Relaxed structures: Pm-3n Nb3Te(100) on Pnma Sr2Sn(100)

2 cells of Nb3Te(100) on 1 of Sr2Sn(100), with [010] along [010]; the film is strained by +1.8% and −4.1% in the plane and +0.9% along its normal. The learned potential PET-MAD placed the film on the substrate, for up to three pairs of terminations. DFT then relaxed up to 6 Å on each side of the interface, with the rest of the substrate held and the rest of the film rigid, and the same atoms of each slab alone.

The interface (30 Nb, 12 Sn, 24 Sr and 10 Te atoms), relaxed in r2SCAN+rVV10:
76
Lattice="5.3505 0 0 0 10.0776 0 0 0 51.2" pbc="T T F"
Sr 1.34 8.2 6.872
Sr 1.336 4.123 7.354
Sn 4.017 6.237 8.14
Sn 1.341 1.127 8.59
Sr 4.016 9.497 9.308
Sr 4.018 3.242 10.281
Sr 1.345 6.861 10.735
Sr 1.338 0.743 11.899
Sn 1.338 3.962 12.697
Sn 4.013 9 12.677
Sr 4.013 5.782 13.475
Sr 4.013 1.824 14.605
Sr 1.338 8.253 14.963
Sr 1.338 4.296 16.093
Sn 1.338 1.077 16.891
Sn 4.013 6.116 16.871
Sr 4.013 9.335 17.669
Sr 4.013 3.214 18.799
Sr 1.338 6.863 19.157
Sr 1.338 0.743 20.287
Sn 1.338 3.962 21.085
Sn 4.013 9 21.065
Sr 4.013 5.782 21.863
Sr 4.013 1.824 22.993
Sr 1.338 8.253 23.351
Sr 1.338 4.296 24.481
Sn 1.338 1.077 25.279
Sn 4.013 6.116 25.259
Sr 4.021 9.309 26.082
Sr 3.99 3.21 27.09
Sr 1.272 6.802 27.658
Sr 1.367 0.573 28.678
Sn 1.226 3.868 29.434
Sn 4.125 8.919 29.466
Sr 3.862 5.88 30.53
Sr 3.93 1.91 30.773
Nb 0.947 3.925 32.315
Nb 0.638 8.901 32.285
Te 3.598 3.93 33.418
Te 3.338 8.972 33.442
Nb 2.025 1.45 33.651
Nb 2.059 6.402 33.666
Nb 4.809 6.532 33.749
Nb 4.777 1.325 33.822
Nb 0.819 3.924 34.922
Nb 0.715 8.965 34.913
Nb 3.428 0.128 36.23
Nb 3.46 2.678 36.216
Nb 3.459 5.174 36.211
Nb 3.421 7.715 36.226
Te 0.801 1.408 36.304
Te 0.781 6.441 36.29
Nb 0.773 3.927 37.575
Nb 0.763 8.957 37.574
Nb 2.097 1.404 38.902
Nb 4.795 1.403 38.902
Te 3.446 3.923 38.902
Nb 2.097 6.443 38.902
Nb 4.795 6.442 38.902
Te 3.446 8.962 38.902
Nb 0.77 3.922 40.228
Nb 0.77 8.961 40.228
Te 0.771 1.404 41.463
Te 0.771 6.442 41.463
Nb 3.445 0.144 41.577
Nb 3.446 2.661 41.575
Nb 3.445 5.183 41.577
Nb 3.446 7.7 41.575
Nb 0.775 3.921 42.977
Nb 0.775 8.96 42.977
Nb 2.052 1.399 43.98
Nb 4.838 1.404 43.977
Nb 2.052 6.437 43.98
Nb 4.838 6.442 43.977
Te 3.449 3.919 44.371
Te 3.449 8.958 44.371

The strained slab of Pm-3n Nb3Te(100) alone (30 Nb and 10 Te atoms), relaxed in r2SCAN+rVV10:
40
Lattice="5.3505 0 0 0 10.0776 0 0 0 25.6" pbc="T T F"
Nb 0.773 3.911 6.81
Nb 0.773 8.95 6.81
Te 3.449 3.912 7.855
Te 3.449 8.95 7.855
Nb 2.053 1.392 8.049
Nb 4.845 1.392 8.049
Nb 2.053 6.431 8.049
Nb 4.845 6.431 8.049
Nb 0.774 3.911 9.297
Nb 0.774 8.95 9.297
Nb 3.449 0.121 10.596
Nb 3.449 2.662 10.596
Nb 3.449 5.16 10.596
Nb 3.449 7.701 10.596
Te 0.773 1.392 10.66
Te 0.773 6.431 10.66
Nb 0.774 3.911 11.959
Nb 0.774 8.95 11.959
Nb 2.1 1.392 13.28
Nb 4.798 1.391 13.28
Te 3.449 3.911 13.279
Nb 2.1 6.431 13.28
Nb 4.798 6.43 13.28
Te 3.449 8.95 13.279
Nb 0.773 3.91 14.606
Nb 0.773 8.949 14.606
Te 0.774 1.391 15.841
Te 0.774 6.43 15.841
Nb 3.449 0.132 15.954
Nb 3.449 2.649 15.952
Nb 3.449 5.17 15.954
Nb 3.449 7.688 15.952
Nb 0.778 3.909 17.355
Nb 0.778 8.947 17.355
Nb 2.055 1.386 18.357
Nb 4.841 1.391 18.355
Nb 2.055 6.425 18.357
Nb 4.841 6.43 18.355
Te 3.452 3.907 18.749
Te 3.452 8.946 18.749

The interface (30 Nb, 12 Sn, 24 Sr and 10 Te atoms), relaxed in r2SCAN+rVV10:
76
Lattice="5.3505 0 0 0 10.0776 0 0 0 51.2" pbc="T T F"
Sr 1.34 8.2 6.638
Sr 1.336 4.123 7.12
Sn 4.017 6.237 7.906
Sn 1.341 1.127 8.356
Sr 4.016 9.497 9.074
Sr 4.018 3.242 10.047
Sr 1.345 6.861 10.501
Sr 1.338 0.743 11.665
Sn 4.013 9 12.443
Sn 1.338 3.962 12.463
Sr 4.013 5.782 13.241
Sr 4.013 1.824 14.371
Sr 1.338 8.253 14.729
Sr 1.338 4.296 15.859
Sn 4.013 6.116 16.637
Sn 1.338 1.077 16.657
Sr 4.013 9.335 17.435
Sr 4.013 3.214 18.566
Sr 1.338 6.863 18.923
Sr 1.338 0.743 20.053
Sn 4.013 9 20.832
Sn 1.338 3.962 20.851
Sr 4.013 5.782 21.629
Sr 4.013 1.824 22.76
Sr 1.338 8.253 23.117
Sr 1.338 4.296 24.248
Sn 1.338 1.077 25.045
Sn 4.013 6.116 25.026
Sr 4.014 9.321 25.681
Sr 4.015 3.231 27.034
Sr 1.343 6.772 27.522
Sr 1.342 0.533 28.431
Sn 4.016 8.79 28.829
Sn 1.349 3.767 29.822
Sr 4.025 6.011 30.504
Sr 4.023 1.515 30.7
Te 4.03 8.839 32.708
Nb 1.351 2.505 32.873
Te 4.028 3.811 32.912
Nb 1.353 5.092 32.851
Nb 1.355 0.072 32.996
Nb 1.353 7.529 32.972
Nb 4.028 6.347 34.032
Nb 4.028 1.263 34.066
Nb 2.71 8.839 35.445
Nb 5.347 8.839 35.445
Te 1.353 1.294 35.5
Nb 0.009 3.804 35.471
Nb 2.697 3.804 35.471
Te 1.353 6.313 35.488
Nb 4.029 1.28 36.728
Nb 4.029 6.326 36.72
Nb 1.355 0.022 38.101
Nb 1.352 2.545 38.101
Te 4.028 3.804 38.1
Nb 1.355 5.061 38.101
Nb 1.352 7.583 38.101
Te 4.028 8.842 38.1
Nb 4.029 1.284 39.438
Nb 4.029 6.323 39.438
Te 1.354 1.286 40.697
Te 1.354 6.325 40.697
Nb 2.715 3.805 40.768
Nb 5.344 3.804 40.767
Nb 2.715 8.843 40.768
Nb 5.344 8.843 40.767
Nb 4.029 1.285 42.074
Nb 4.029 6.324 42.074
Nb 1.354 0.065 43.305
Nb 1.353 2.506 43.314
Nb 1.354 5.104 43.305
Nb 1.353 7.545 43.314
Te 4.028 3.802 43.541
Te 4.028 8.841 43.541
Nb 4.011 1.282 44.585
Nb 4.011 6.321 44.585

The strained slab of Pm-3n Nb3Te(100) alone (30 Nb and 10 Te atoms), relaxed in r2SCAN+rVV10:
40
Lattice="5.3505 0 0 0 10.0776 0 0 0 25.6" pbc="T T F"
Te 4.029 3.791 6.831
Te 4.029 8.83 6.831
Nb 1.353 0.07 7.243
Nb 1.353 2.474 7.244
Nb 1.353 5.109 7.243
Nb 1.353 7.512 7.244
Nb 4.028 1.272 8.209
Nb 4.028 6.31 8.209
Nb 2.712 3.792 9.624
Nb 5.344 3.792 9.624
Nb 2.712 8.83 9.624
Nb 5.344 8.83 9.624
Te 1.353 1.272 9.731
Te 1.353 6.311 9.731
Nb 4.028 1.272 10.909
Nb 4.028 6.311 10.909
Nb 1.354 0.01 12.296
Nb 1.351 2.533 12.296
Te 4.028 3.792 12.296
Nb 1.354 5.049 12.296
Nb 1.351 7.572 12.296
Te 4.028 8.831 12.296
Nb 4.028 1.273 13.634
Nb 4.028 6.312 13.634
Te 1.353 1.275 14.892
Te 1.353 6.314 14.892
Nb 2.714 3.793 14.963
Nb 5.343 3.793 14.963
Nb 2.714 8.832 14.963
Nb 5.343 8.832 14.963
Nb 4.029 1.274 16.269
Nb 4.029 6.312 16.269
Nb 1.353 0.054 17.5
Nb 1.353 2.495 17.509
Nb 1.353 5.093 17.5
Nb 1.353 7.534 17.509
Te 4.027 3.791 17.736
Te 4.027 8.83 17.736
Nb 4.011 1.271 18.78
Nb 4.011 6.31 18.78
